Relaxed point defects in Y3CaInMgSe8 (Pmn21)

Each is one defect in a periodic cell, named by the atoms that it adds and removes. Nearby atoms may have rearranged, and its site needn't be the most stable one. Unless it was free, the lattice is the bulk crystal's, which may come from another functional.

One Se vacancy (Ca4In4Mg4Se31Y12, charge +2), relaxed in r2SCAN+rVV10:
55
Lattice="-8.2443 0 6.8144 -8.2443 0 -6.8144 0 -14.2105 0" pbc="T T T"
Mg -8.234 -9.285 -6.22
Se -8.233 -11.605 -5.087
Se -8.19 -4.637 -5.137
Se -10.216 -8.183 -4.978
Se -6.22 -8.201 -5.017
In -8.977 -2.667 -3.712
Y -10.273 -10.623 -3.434
Y -6.205 -10.627 -3.443
Y -8.196 -6.954 -3.295
Ca -3.947 -0.183 -3.225
Mg -12.249 -4.989 -2.84
Mg -4.138 -4.96 -2.82
Se -8.233 -9.395 -1.915
Se -10.34 -13.012 -1.841
Se -6.15 -13.003 -1.826
Se -4.15 -9.48 -1.753
Se -2.104 -12.852 -1.724
Se -12.352 -9.541 -1.718
Se -14.266 -6.15 -1.707
Se -12.35 -2.646 -1.695
Se -4.162 -2.614 -1.727
Se -6.109 -6.016 -1.553
Se -2.093 -5.991 -1.621
Se -10.267 -5.952 -1.548
Se -8.22 -2.269 -1.396
In -12.314 -11.929 -0.596
In -4.213 -11.832 -0.579
Y -14.405 -3.88 -0.268
Y -2.087 -3.577 -0.148
Ca -8.276 -13.859 0.035
Ca -0.081 -13.793 -0.044
Y -6.126 -3.639 0.03
Y -12.3 -7.357 0.1
Y -4.086 -7.315 0.111
Y -10.342 -3.571 0.084
Mg -8.186 -9.301 0.584
Se -12.454 -4.818 1.476
Se -4.025 -4.809 1.483
Se -6.215 -1.206 1.551
Se -2.035 -1.187 1.573
Se -10.275 -1.203 1.674
Se -8.255 -11.588 1.751
Se -10.208 -8.184 1.785
Se -6.212 -8.207 1.816
Se -8.231 -4.624 1.761
Se -12.366 -11.953 1.945
Se -4.145 -11.888 1.949
In -8.194 -2.209 2.842
Y -10.291 -10.57 3.369
Y -6.232 -10.616 3.418
Y -8.249 -6.932 3.445
Ca -4.188 -0.244 3.428
Se -8.266 -9.342 4.904
Se -6.14 -12.984 5.076
Se -8.141 -2.222 5.424

One Se vacancy (Ca4In4Mg4Se31Y12, charge -2), relaxed in r2SCAN+rVV10:
55
Lattice="-8.2443 0 6.8144 -8.2443 0 -6.8144 0 -14.2105 0" pbc="T T T"
Mg -8.252 -9.245 -6.249
Se -8.263 -11.574 -5.122
Se -10.238 -8.191 -4.993
Se -6.235 -8.23 -5.008
Se -8.209 -4.712 -4.983
Se -10.122 -1.233 -4.953
In -7.541 -2.004 -4.203
Y -10.311 -10.601 -3.455
Y -6.236 -10.619 -3.44
Y -8.201 -6.875 -3.267
Mg -12.363 -4.947 -2.799
Mg -4.019 -4.871 -2.73
Se -10.355 -12.97 -1.895
Se -6.205 -13.032 -1.912
Se -8.265 -9.4 -1.905
Se -12.412 -9.58 -1.719
Se -4.147 -9.565 -1.713
Se -12.495 -2.689 -1.665
Se -14.345 -6.155 -1.608
Se -10.376 -6.061 -1.585
Se -6.058 -5.999 -1.588
Se -4.008 -2.583 -1.633
Se -8.233 -2.43 -1.578
Se -2.042 -5.991 -1.519
In -12.358 -12.008 -0.622
In -4.227 -11.993 -0.621
Ca -8.309 -14.103 -0.081
Y -10.308 -3.535 -0.052
Y -14.408 -3.881 0.039
Y -6.201 -3.482 0.039
Ca -0.196 -13.93 0.064
Y -12.319 -7.338 0.093
Y -4.099 -7.257 0.081
Y -1.995 -3.495 0.21
Mg -8.225 -9.356 0.603
Se -10.658 -1.107 1.187
Se -6.136 -1.106 1.413
Se -4.146 -4.856 1.523
Se -12.286 -4.915 1.561
Se -8.285 -11.678 1.71
Se -6.243 -8.252 1.803
Se -10.231 -8.248 1.803
Se -8.273 -4.474 1.792
Se -12.411 -11.913 1.926
Se -4.158 -11.903 1.923
In -8.447 -1.737 3.022
Y -6.269 -10.68 3.396
Y -10.298 -10.646 3.376
Y -8.263 -6.789 3.399
Ca -12.334 -0.362 3.357
Ca -4.178 -0.374 3.381
Se -8.285 -9.342 4.861
Se -10.407 -13.018 4.988
Se -6.203 -13.027 5.073
Se -8.059 -2.309 5.839

One Se vacancy (Ca4In4Mg4Se31Y12, charge +1, atomic moments summing to 0.6 μB), relaxed in r2SCAN+rVV10:
55
Lattice="-8.2443 0 6.8144 -8.2443 0 -6.8144 0 -14.2105 0" pbc="T T T"
Mg -8.225 -9.295 -6.227
Se -8.169 -4.642 -5.162
Se -8.226 -11.605 -5.075
Se -10.215 -8.194 -5
Se -6.197 -8.22 -5.038
In -9.618 -3.024 -3.496
Y -10.26 -10.601 -3.416
Y -6.2 -10.616 -3.432
Y -8.176 -6.898 -3.369
Ca -3.939 -0.181 -3.204
Mg -12.225 -4.906 -2.833
Mg -4.12 -4.94 -2.835
Se -8.218 -9.348 -1.932
Se -10.327 -12.989 -1.821
Se -6.126 -12.978 -1.795
Se -4.128 -9.473 -1.759
Se -12.356 -9.543 -1.71
Se -14.233 -6.129 -1.729
Se -4.118 -2.611 -1.738
Se -10.268 -5.992 -1.557
Se -6.1 -6.008 -1.583
Se -2.088 -5.981 -1.626
Se -12.414 -2.575 -1.626
Se -8.168 -2.241 -1.471
In -12.326 -11.937 -0.595
In -4.174 -11.819 -0.572
Y -14.427 -3.899 -0.195
Y -2.062 -3.553 -0.083
Ca -8.261 -13.923 0.029
Ca -0.1 -13.853 0.013
Y -6.149 -3.578 -0.035
Y -10.279 -3.532 0.01
Y -12.279 -7.34 0.09
Y -4.087 -7.283 0.094
Mg -8.168 -9.308 0.57
Se -12.378 -4.823 1.459
Se -4.08 -4.811 1.474
Se -6.2 -1.199 1.584
Se -2.03 -1.183 1.568
Se -8.241 -11.598 1.735
Se -8.217 -4.631 1.733
Se -10.275 -1.209 1.683
Se -10.187 -8.193 1.776
Se -6.203 -8.22 1.814
Se -12.364 -11.954 1.951
Se -4.126 -11.857 1.956
In -8.188 -2.228 2.839
Y -10.278 -10.572 3.353
Y -6.226 -10.628 3.423
Y -8.238 -6.913 3.447
Ca -4.141 -0.229 3.395
Se -8.259 -9.339 4.895
Se -6.148 -12.992 5.083
Se -10.314 -12.838 5.091
Se -8.134 -2.242 5.413

One Ca vacancy (Ca3In4Mg4Se32Y12, charge -2), relaxed in r2SCAN+rVV10:
55
Lattice="-8.2443 0 6.8144 -8.2443 0 -6.8144 0 -14.2105 0" pbc="T T T"
Mg -8.243 -9.378 -6.197
Se -8.245 -11.673 -5.109
Se -8.242 -4.659 -5.118
Se -10.236 -8.206 -5.019
Se -6.248 -8.21 -5.023
In -8.243 -2.146 -4.078
Y -10.218 -10.665 -3.469
Y -6.269 -10.667 -3.471
Y -8.24 -6.892 -3.35
Ca -12.393 -0.21 -3.343
Ca -4.093 -0.21 -3.343
Mg -12.362 -4.878 -2.817
Mg -4.12 -4.879 -2.818
Se -8.243 -9.335 -1.912
Se -10.317 -12.96 -1.759
Se -6.169 -12.958 -1.756
Se -12.331 -9.515 -1.751
Se -4.155 -9.514 -1.751
Se -12.369 -2.587 -1.666
Se -4.119 -2.587 -1.667
Se -14.352 -5.988 -1.607
Se -10.364 -5.991 -1.611
Se -6.117 -5.994 -1.61
Se -2.128 -5.983 -1.607
Se -8.244 -2.332 -1.493
In -12.42 -11.933 -0.634
In -4.064 -11.931 -0.634
Y -10.339 -3.572 -0.022
Y -6.147 -3.571 -0.021
Y -14.42 -3.525 0.007
Y -2.065 -3.523 0.006
Ca -8.244 -13.988 0.055
Y -12.36 -7.313 0.073
Y -4.121 -7.313 0.073
Mg -8.241 -9.317 0.603
Se -12.354 -4.873 1.483
Se -4.13 -4.872 1.484
Se -8.245 -11.619 1.733
Se -8.242 -4.699 1.665
Se -14.345 -1.288 1.679
Se -10.262 -1.269 1.656
Se -6.224 -1.267 1.654
Se -2.141 -1.288 1.681
Se -10.239 -8.224 1.813
Se -6.244 -8.228 1.812
Se -12.359 -11.868 1.915
Se -4.126 -11.868 1.916
In -8.242 -2.336 2.894
Y -10.278 -10.682 3.442
Y -6.21 -10.684 3.441
Y -8.24 -6.913 3.494
Se -8.243 -9.347 4.912
Se -10.282 -12.978 5.059
Se -6.204 -12.977 5.062
Se -8.242 -2.216 5.407

One Ca vacancy (Ca3In4Mg4Se32Y12, charge -1, atomic moments summing to 0.6 μB), relaxed in r2SCAN+rVV10:
55
Lattice="-8.2443 0 6.8144 -8.2443 0 -6.8144 0 -14.2105 0" pbc="T T T"
Mg -8.243 -9.38 -6.194
Se -8.245 -11.689 -5.11
Se -8.241 -4.638 -5.114
Se -10.236 -8.211 -5.016
Se -6.247 -8.216 -5.018
In -8.239 -2.146 -4.075
Y -10.218 -10.665 -3.467
Y -6.268 -10.667 -3.469
Y -8.24 -6.9 -3.343
Ca -12.405 -0.212 -3.335
Ca -4.086 -0.217 -3.338
Mg -12.356 -4.892 -2.819
Mg -4.132 -4.893 -2.82
Se -8.242 -9.345 -1.91
Se -10.321 -12.975 -1.772
Se -6.164 -12.974 -1.769
Se -12.329 -9.52 -1.746
Se -4.155 -9.522 -1.743
Se -12.358 -2.583 -1.677
Se -4.127 -2.587 -1.677
Se -14.35 -5.999 -1.612
Se -10.358 -5.989 -1.602
Se -6.125 -5.993 -1.598
Se -2.135 -6.001 -1.617
Se -8.243 -2.31 -1.5
In -12.396 -11.926 -0.622
In -4.085 -11.93 -0.625
Y -14.418 -3.563 -0.029
Y -10.332 -3.576 -0.018
Y -6.152 -3.575 -0.018
Y -2.063 -3.573 -0.041
Ca -8.243 -13.966 0.055
Y -12.361 -7.314 0.079
Y -4.12 -7.315 0.079
Mg -8.245 -9.318 0.602
Se -12.36 -4.86 1.482
Se -4.121 -4.858 1.482
Se -8.244 -11.62 1.746
Se -8.241 -4.683 1.682
Se -14.347 -1.273 1.651
Se -10.26 -1.256 1.655
Se -6.223 -1.256 1.656
Se -2.147 -1.284 1.656
Se -10.24 -8.218 1.815
Se -6.247 -8.22 1.81
Se -12.344 -11.876 1.93
Se -4.141 -11.875 1.93
In -8.243 -2.314 2.893
Y -10.272 -10.653 3.437
Y -6.216 -10.648 3.433
Y -8.24 -6.915 3.489
Se -8.242 -9.342 4.918
Se -10.284 -12.98 5.077
Se -6.199 -12.973 5.08
Se -8.243 -2.213 5.421

One Y vacancy (Ca4In4Mg4Se32Y11, charge -3), relaxed in r2SCAN+rVV10:
55
Lattice="-8.2443 0 6.8144 -8.2443 0 -6.8144 0 -14.2105 0" pbc="T T T"
Ca -8.247 -13.927 -6.751
Mg -8.244 -9.201 -6.141
Se -8.246 -11.609 -5.087
Se -8.244 -4.722 -5.144
In -8.245 -2.386 -4.031
Y -10.225 -10.514 -3.431
Y -6.267 -10.513 -3.43
Ca -12.388 -0.267 -3.367
Ca -4.103 -0.267 -3.368
Mg -12.333 -4.909 -2.757
Mg -4.156 -4.909 -2.757
Se -8.246 -9.342 -1.924
Se -10.366 -12.972 -1.8
Se -6.125 -12.97 -1.797
Se -12.366 -9.527 -1.747
Se -4.124 -9.527 -1.746
Se -14.4 -5.961 -1.612
Se -10.405 -6.007 -1.559
Se -6.083 -6.006 -1.558
Se -2.087 -5.959 -1.612
Se -12.409 -2.572 -1.646
Se -4.083 -2.572 -1.645
Se -8.246 -2.313 -1.475
In -12.363 -11.885 -0.579
In -4.127 -11.886 -0.58
Y -10.355 -3.677 -0.073
Y -6.136 -3.677 -0.072
Ca -8.247 -13.944 -0.011
Y -14.457 -3.595 0.043
Y -2.034 -3.595 0.042
Y -12.349 -7.254 0.069
Y -4.14 -7.254 0.071
Mg -8.246 -9.331 0.539
Se -12.386 -4.807 1.543
Se -4.103 -4.807 1.544
Se -14.466 -1.206 1.643
Se -10.279 -1.239 1.592
Se -6.213 -1.238 1.592
Se -2.026 -1.208 1.644
Se -8.247 -11.637 1.749
Se -14.32 -8.352 1.656
Se -2.166 -8.349 1.659
Se -8.244 -4.673 1.701
Se -10.222 -8.227 1.814
Se -6.268 -8.231 1.811
Se -12.364 -11.928 1.963
Se -4.127 -11.927 1.963
In -8.245 -2.268 2.79
Y -10.281 -10.613 3.393
Y -6.211 -10.614 3.393
Y -8.244 -6.93 3.493
Se -8.245 -9.376 4.928
Se -10.33 -12.963 5.044
Se -6.161 -12.962 5.048
Se -8.246 -2.266 5.336

One Y vacancy (Ca4In4Mg4Se32Y11, charge -2, atomic moments summing to 0.6 μB), relaxed in r2SCAN+rVV10:
55
Lattice="-8.2443 0 6.8144 -8.2443 0 -6.8144 0 -14.2105 0" pbc="T T T"
Ca -8.247 -13.939 -6.754
Mg -8.24 -9.169 -6.136
Se -8.247 -11.577 -5.104
Se -8.245 -4.722 -5.144
In -8.247 -2.386 -4.024
Y -10.245 -10.573 -3.412
Y -6.238 -10.574 -3.423
Ca -12.386 -0.274 -3.369
Ca -4.107 -0.278 -3.371
Mg -12.35 -4.902 -2.759
Mg -4.143 -4.903 -2.763
Se -8.24 -9.358 -1.947
Se -10.36 -12.981 -1.788
Se -6.133 -12.978 -1.786
Se -12.38 -9.527 -1.732
Se -4.106 -9.529 -1.725
Se -14.398 -5.979 -1.601
Se -10.391 -6.01 -1.589
Se -6.099 -6.009 -1.577
Se -2.095 -5.978 -1.601
Se -12.408 -2.574 -1.649
Se -4.087 -2.576 -1.648
Se -8.247 -2.313 -1.471
In -12.373 -11.905 -0.586
In -4.116 -11.911 -0.584
Y -10.355 -3.661 -0.071
Y -6.139 -3.653 -0.064
Ca -8.248 -13.958 0.008
Y -12.319 -7.237 0.041
Y -4.169 -7.236 0.044
Y -14.451 -3.6 0.041
Y -2.039 -3.598 0.04
Mg -8.246 -9.278 0.545
Se -12.377 -4.815 1.54
Se -4.114 -4.813 1.54
Se -14.469 -1.215 1.642
Se -10.283 -1.245 1.593
Se -6.215 -1.241 1.597
Se -2.025 -1.215 1.644
Se -8.247 -11.603 1.712
Se -14.307 -8.335 1.707
Se -2.172 -8.327 1.716
Se -8.245 -4.675 1.689
Se -10.228 -8.208 1.815
Se -6.26 -8.213 1.812
Se -12.354 -11.927 1.958
Se -4.131 -11.921 1.959
In -8.25 -2.276 2.794
Y -10.268 -10.608 3.386
Y -6.221 -10.61 3.384
Y -8.244 -6.91 3.496
Se -8.245 -9.364 4.937
Se -10.322 -12.964 5.03
Se -6.169 -12.961 5.035
Se -8.246 -2.28 5.337

One Mg vacancy (Ca4In4Mg3Se32Y12, charge -1, atomic moments summing to 0.6 μB), relaxed in r2SCAN+rVV10:
55
Lattice="-8.2443 0 6.8144 -8.2443 0 -6.8144 0 -14.2105 0" pbc="T T T"
Ca -8.242 -13.915 -6.8
Se -8.247 -4.679 -5.152
Se -8.236 -11.58 -5.08
Se -10.286 -8.207 -4.975
Se -6.198 -8.222 -4.969
In -8.245 -2.296 -4.018
Y -10.289 -10.561 -3.478
Y -6.201 -10.578 -3.462
Y -8.257 -6.973 -3.387
Ca -12.365 -0.244 -3.382
Ca -4.127 -0.245 -3.382
Mg -12.345 -4.937 -2.808
Mg -4.144 -4.937 -2.806
Se -8.247 -9.376 -1.909
Se -10.324 -12.954 -1.821
Se -6.16 -12.96 -1.807
Se -12.364 -9.526 -1.712
Se -4.124 -9.528 -1.708
Se -12.353 -2.606 -1.693
Se -4.144 -2.605 -1.693
Se -14.352 -5.994 -1.594
Se -10.352 -6.016 -1.595
Se -6.134 -6.029 -1.602
Se -2.133 -5.986 -1.596
Se -8.248 -2.315 -1.474
In -12.348 -11.908 -0.586
In -4.132 -11.91 -0.584
Ca -8.247 -13.936 0.016
Y -14.393 -3.587 -0.038
Y -10.331 -3.614 -0.022
Y -6.165 -3.62 -0.027
Y -2.101 -3.584 -0.04
Y -12.393 -7.33 0.116
Y -4.084 -7.332 0.126
Mg -8.247 -9.318 0.603
Se -12.372 -4.838 1.497
Se -4.121 -4.832 1.495
Se -14.461 -1.227 1.61
Se -10.279 -1.248 1.608
Se -6.213 -1.249 1.605
Se -2.028 -1.223 1.61
Se -8.247 -11.628 1.738
Se -8.246 -4.715 1.692
Se -10.242 -8.209 1.811
Se -6.252 -8.209 1.806
Se -12.32 -11.88 1.956
Se -4.169 -11.88 1.956
In -8.245 -2.315 2.79
Y -10.206 -10.579 3.462
Y -6.284 -10.576 3.458
Y -8.245 -7.014 3.56
Se -10.354 -12.989 5.037
Se -6.131 -12.983 5.041
Se -8.244 -9.371 5.007
Se -8.246 -2.302 5.334

One In vacancy (Ca4In3Mg4Se32Y12, charge -3), relaxed in r2SCAN+rVV10:
55
Lattice="-8.2443 0 6.8144 -8.2443 0 -6.8144 0 -14.2105 0" pbc="T T T"
Ca -8.245 -14.092 -6.637
Mg -8.245 -9.29 -6.205
Se -8.241 -4.711 -5.152
Se -8.246 -11.596 -5.069
Se -10.259 -8.227 -5.008
Se -6.226 -8.234 -5.011
Y -10.265 -10.607 -3.395
Y -6.225 -10.61 -3.397
Y -8.239 -6.77 -3.412
Ca -12.266 -0.32 -3.42
Ca -4.223 -0.319 -3.419
Mg -12.379 -4.87 -2.805
Mg -4.102 -4.868 -2.804
Se -8.243 -9.303 -1.922
Se -10.334 -12.943 -1.747
Se -6.154 -12.941 -1.742
Se -12.388 -9.552 -1.705
Se -4.1 -9.552 -1.705
Se -12.407 -2.606 -1.665
Se -4.08 -2.604 -1.663
Se -14.358 -5.994 -1.583
Se -10.387 -6.028 -1.616
Se -6.095 -6.026 -1.617
Se -2.124 -5.992 -1.583
Se -8.244 -2.384 -1.559
In -12.426 -11.979 -0.593
In -4.06 -11.978 -0.593
Y -10.26 -3.517 -0.117
Y -6.227 -3.515 -0.117
Ca -8.245 -14.131 -0.021
Y -12.374 -7.253 0.07
Y -4.112 -7.254 0.07
Y -14.422 -3.473 0.189
Y -2.062 -3.476 0.189
Mg -8.245 -9.318 0.593
Se -12.285 -4.853 1.498
Se -4.2 -4.853 1.498
Se -14.367 -1.164 1.549
Se -2.122 -1.165 1.547
Se -8.247 -11.649 1.697
Se -8.242 -4.706 1.681
Se -10.281 -1.25 1.661
Se -6.208 -1.248 1.661
Se -10.234 -8.224 1.811
Se -6.253 -8.23 1.806
Se -12.378 -11.867 1.952
Se -4.11 -11.867 1.952
In -8.244 -2.315 2.831
Y -10.264 -10.647 3.381
Y -6.226 -10.649 3.38
Y -8.241 -6.869 3.535
Se -8.244 -9.372 4.907
Se -10.294 -12.99 4.996
Se -6.194 -12.989 4.999
Se -8.244 -2.362 5.362

One In vacancy (Ca4In3Mg4Se32Y12, charge -2, atomic moments summing to 0.6 μB), relaxed in r2SCAN+rVV10:
55
Lattice="-8.2443 0 6.8144 -8.2443 0 -6.8144 0 -14.2105 0" pbc="T T T"
Ca -8.247 -14.028 -6.726
Mg -8.245 -9.293 -6.209
Se -8.246 -11.603 -5.074
Se -8.24 -4.638 -5.086
Se -10.252 -8.213 -5.011
Se -6.233 -8.222 -5.014
Y -10.262 -10.596 -3.403
Y -6.227 -10.599 -3.404
Y -8.238 -6.773 -3.396
Ca -12.286 -0.307 -3.391
Ca -4.203 -0.306 -3.388
Mg -12.381 -4.853 -2.802
Mg -4.1 -4.85 -2.801
Se -8.243 -9.296 -1.926
Se -10.323 -12.943 -1.766
Se -6.164 -12.942 -1.76
Se -12.388 -9.538 -1.718
Se -4.101 -9.539 -1.717
Se -14.355 -6.004 -1.59
Se -10.395 -6.012 -1.616
Se -6.087 -6.009 -1.616
Se -2.127 -5.999 -1.589
Se -12.425 -2.578 -1.625
Se -4.061 -2.574 -1.62
Se -8.243 -2.375 -1.566
In -12.39 -11.945 -0.598
In -4.094 -11.946 -0.598
Y -10.25 -3.519 -0.108
Y -6.237 -3.516 -0.105
Ca -8.245 -14.12 -0.022
Y -12.359 -7.266 0.082
Y -4.124 -7.265 0.081
Y -14.447 -3.582 0.13
Y -2.038 -3.579 0.134
Mg -8.245 -9.333 0.586
Se -12.295 -4.846 1.499
Se -4.19 -4.846 1.498
Se -14.456 -1.193 1.573
Se -2.034 -1.191 1.572
Se -8.247 -11.658 1.704
Se -8.242 -4.706 1.685
Se -10.289 -1.245 1.664
Se -6.205 -1.242 1.667
Se -10.232 -8.235 1.81
Se -6.254 -8.241 1.806
Se -12.385 -11.891 1.948
Se -4.102 -11.89 1.948
In -8.247 -2.317 2.827
Y -10.267 -10.653 3.379
Y -6.223 -10.655 3.378
Y -8.241 -6.889 3.517
Se -8.244 -9.383 4.902
Se -10.326 -12.998 5.009
Se -6.161 -12.997 5.015
Se -8.244 -2.365 5.359

One interstitial Se atom (Ca4In4Mg4Se33Y12, charge -2), relaxed in r2SCAN+rVV10:
57
Lattice="-8.2443 0 6.8144 -8.2443 0 -6.8144 0 -14.2105 0" pbc="T T T"
Mg -8.699 -9.42 -6.313
Se -6.798 -8.062 -5.441
Se -8.279 -4.635 -5.136
Se -8.211 -11.596 -5.049
Se -10.462 -8.281 -4.837
In -8.258 -2.251 -4.032
Y -6.041 -10.219 -3.559
Y -8.347 -6.918 -3.371
Ca -4.122 -0.301 -3.354
Y -10.239 -10.723 -3.34
Ca -12.365 -0.302 -3.315
Mg -4.118 -5.417 -2.888
Mg -12.367 -4.958 -2.827
Se -8.189 -9.363 -1.971
Se -6.186 -12.951 -1.873
Se -4.12 -2.815 -1.861
Se -14.391 -13.051 -1.701
Se -10.337 -13.049 -1.707
Se -12.367 -2.634 -1.688
Se -12.367 -9.572 -1.643
Se -14.335 -6.006 -1.596
Se -10.399 -6.007 -1.597
Se -6.225 -6.063 -1.515
Se -2.012 -6.066 -1.517
Se -8.244 -2.295 -1.485
Se -4.119 -9.842 -1.258
In -4.123 -12.276 -0.488
In -12.363 -11.937 -0.531
Y -6.12 -3.595 -0.096
Y -2.119 -3.601 -0.095
Ca -8.166 -13.905 0.038
Ca -0.08 -13.903 0.035
Y -14.408 -3.613 -0.038
Y -10.323 -3.613 -0.041
Y -4.123 -7.365 0.087
Y -12.368 -7.38 0.329
Mg -7.792 -9.425 0.504
Se -9.693 -8.066 1.377
Se -12.364 -4.758 1.494
Se -4.122 -4.846 1.464
Se -14.478 -1.218 1.579
Se -10.255 -1.223 1.582
Se -6.163 -1.248 1.595
Se -2.083 -1.247 1.592
Se -8.204 -4.64 1.671
Se -8.281 -11.6 1.767
Se -12.366 -11.943 1.992
Se -6.025 -8.289 1.977
Se -4.121 -12.013 2.069
In -8.23 -2.259 2.783
Se -12.371 -8.15 3.034
Y -10.449 -10.217 3.259
Y -8.136 -6.92 3.438
Y -6.252 -10.731 3.475
Se -8.298 -9.365 4.843
Se -10.305 -12.952 4.939
Se -8.244 -2.298 5.33

One interstitial Se atom (Ca4In4Mg4Se33Y12, charge -1, atomic moments summing to 0.7 μB), relaxed in r2SCAN+rVV10:
57
Lattice="-8.2443 0 6.8144 -8.2443 0 -6.8144 0 -14.2105 0" pbc="T T T"
Mg -8.624 -9.466 -6.278
Se -6.718 -8.054 -5.34
Se -8.274 -4.654 -5.142
Se -8.206 -11.641 -5.02
Se -10.399 -8.286 -4.854
In -8.285 -2.267 -4.032
Y -6.077 -10.372 -3.521
Y -10.241 -10.718 -3.327
Y -8.349 -6.896 -3.322
Ca -12.364 -0.29 -3.349
Ca -4.122 -0.312 -3.335
Mg -4.126 -5.284 -2.876
Mg -12.367 -4.868 -2.827
Se -8.188 -9.363 -1.941
Se -6.175 -12.926 -1.848
Se -4.121 -2.792 -1.836
Se -14.396 -13.055 -1.715
Se -10.333 -13.052 -1.72
Se -12.367 -9.595 -1.651
Se -12.367 -2.58 -1.659
Se -2.066 -6.104 -1.557
Se -14.331 -5.964 -1.606
Se -10.396 -5.958 -1.607
Se -6.18 -6.097 -1.543
Se -8.24 -2.304 -1.487
Se -4.11 -9.756 -1.346
In -4.113 -12.184 -0.498
In -12.365 -11.974 -0.537
Y -6.13 -3.615 -0.094
Y -2.111 -3.625 -0.098
Ca -8.173 -13.928 0.033
Ca -0.074 -13.932 0.029
Y -14.403 -3.568 -0.009
Y -10.327 -3.562 -0.01
Y -4.12 -7.356 0.141
Y -12.355 -7.314 0.14
Mg -7.865 -9.444 0.542
Se -9.773 -8.06 1.489
Se -12.362 -4.774 1.479
Se -4.12 -4.844 1.473
Se -6.153 -1.259 1.576
Se -2.093 -1.264 1.571
Se -14.494 -1.208 1.613
Se -10.24 -1.206 1.615
Se -8.21 -4.654 1.668
Se -8.286 -11.63 1.788
Se -12.366 -12 1.986
Se -4.12 -11.976 2.05
Se -6.069 -8.296 1.966
Se -12.421 -8.216 2.735
In -8.204 -2.269 2.782
Y -10.418 -10.353 3.278
Y -6.25 -10.726 3.485
Y -8.131 -6.901 3.479
Se -8.299 -9.365 4.871
Se -10.305 -12.926 4.954
Se -8.247 -2.311 5.327

One interstitial Ca atom (Ca5In4Mg4Se32Y12, charge +2), relaxed in r2SCAN+rVV10:
57
Lattice="-8.2443 0 6.8144 -8.2443 0 -6.8144 0 -14.2105 0" pbc="T T T"
Mg -8.242 -9.258 -6.243
Se -8.243 -4.937 -5.351
Se -8.243 -11.644 -5.108
Se -10.143 -1.274 -5.104
Se -6.346 -1.275 -5.102
Se -10.246 -8.219 -5.02
Se -6.238 -8.221 -5.024
In -8.247 -2.794 -4.038
Ca -8.24 -13.927 -3.396
Y -10.319 -10.546 -3.428
Y -6.166 -10.544 -3.429
Y -8.241 -6.956 -3.292
Mg -12.367 -4.92 -2.828
Mg -4.118 -4.918 -2.828
Se -8.243 -9.402 -1.916
Se -10.334 -12.937 -1.732
Se -6.15 -12.936 -1.727
Se -12.368 -9.502 -1.725
Se -4.115 -9.505 -1.725
Se -12.352 -2.595 -1.703
Se -4.139 -2.594 -1.702
Se -14.352 -6.005 -1.599
Se -10.349 -5.984 -1.62
Se -6.133 -5.988 -1.618
Se -2.131 -6.001 -1.604
Se -8.244 -2.239 -1.536
In -12.439 -11.855 -0.577
In -4.04 -11.858 -0.578
Y -14.366 -3.588 -0.082
Y -2.121 -3.59 -0.086
Y -10.34 -3.586 -0.033
Y -6.148 -3.587 -0.031
Y -12.346 -7.268 0.09
Y -4.134 -7.27 0.09
Ca -8.244 -13.902 0.231
Mg -8.241 -9.211 0.589
Se -12.376 -4.809 1.482
Se -4.109 -4.81 1.482
Se -8.243 -4.704 1.627
Se -10.278 -1.254 1.609
Se -6.21 -1.254 1.61
Se -8.243 -11.525 1.717
Se -10.249 -8.16 1.818
Se -6.232 -8.165 1.816
Se -12.372 -11.923 1.947
Se -4.111 -11.923 1.946
In -8.243 -2.342 2.777
Y -10.271 -10.57 3.36
Y -6.212 -10.573 3.36
Ca -12.347 -0.29 3.417
Ca -4.14 -0.29 3.417
Y -8.239 -6.881 3.503
Se -8.241 -9.357 4.896
Se -10.358 -12.967 4.967
Se -6.125 -12.964 4.974
Se -8.243 -2.35 5.315
Ca -8.243 -13.976 6.633

One interstitial Ca atom (Ca5In4Mg4Se32Y12, charge +1, atomic moments summing to 0.6 μB), relaxed in r2SCAN+rVV10:
57
Lattice="-8.2443 0 6.8144 -8.2443 0 -6.8144 0 -14.2105 0" pbc="T T T"
Mg -8.242 -9.271 -6.236
Se -8.244 -4.932 -5.353
Se -8.243 -11.642 -5.123
Se -10.149 -1.281 -5.107
Se -6.335 -1.283 -5.106
Se -10.246 -8.212 -5.025
Se -6.24 -8.214 -5.028
In -8.245 -2.787 -4.042
Ca -8.237 -13.915 -3.417
Y -10.326 -10.559 -3.414
Y -6.158 -10.557 -3.415
Ca -12.384 -0.25 -3.384
Ca -4.1 -0.25 -3.384
Y -8.243 -6.983 -3.308
Mg -12.365 -4.914 -2.835
Mg -4.121 -4.913 -2.834
Se -8.243 -9.393 -1.901
Se -10.312 -12.949 -1.755
Se -6.168 -12.945 -1.751
Se -12.368 -9.51 -1.709
Se -4.117 -9.513 -1.708
Se -12.351 -2.588 -1.709
Se -4.141 -2.587 -1.708
Se -14.352 -5.995 -1.609
Se -10.347 -5.974 -1.63
Se -6.136 -5.981 -1.629
Se -2.132 -5.99 -1.611
Se -8.243 -2.243 -1.538
In -12.452 -11.901 -0.552
In -4.025 -11.904 -0.552
Y -14.365 -3.589 -0.087
Y -2.124 -3.588 -0.088
Y -10.34 -3.586 -0.037
Y -6.149 -3.592 -0.036
Y -12.348 -7.293 0.074
Y -4.134 -7.295 0.074
Ca -8.241 -13.876 0.22
Mg -8.241 -9.208 0.6
Se -12.376 -4.814 1.475
Se -4.109 -4.817 1.474
Se -8.244 -4.693 1.632
Se -6.201 -1.253 1.599
Se -10.281 -1.249 1.601
Se -8.243 -11.511 1.713
Se -6.232 -8.153 1.819
Se -10.252 -8.148 1.821
Se -12.378 -11.904 2.015
Se -4.107 -11.903 2.014
In -8.241 -2.322 2.772
Y -10.293 -10.58 3.377
Y -6.194 -10.582 3.378
Y -8.242 -6.899 3.497
Se -10.315 -12.982 4.94
Se -6.166 -12.981 4.943
Se -8.243 -9.35 4.901
Se -8.244 -2.352 5.312
Ca -8.241 -13.965 6.631
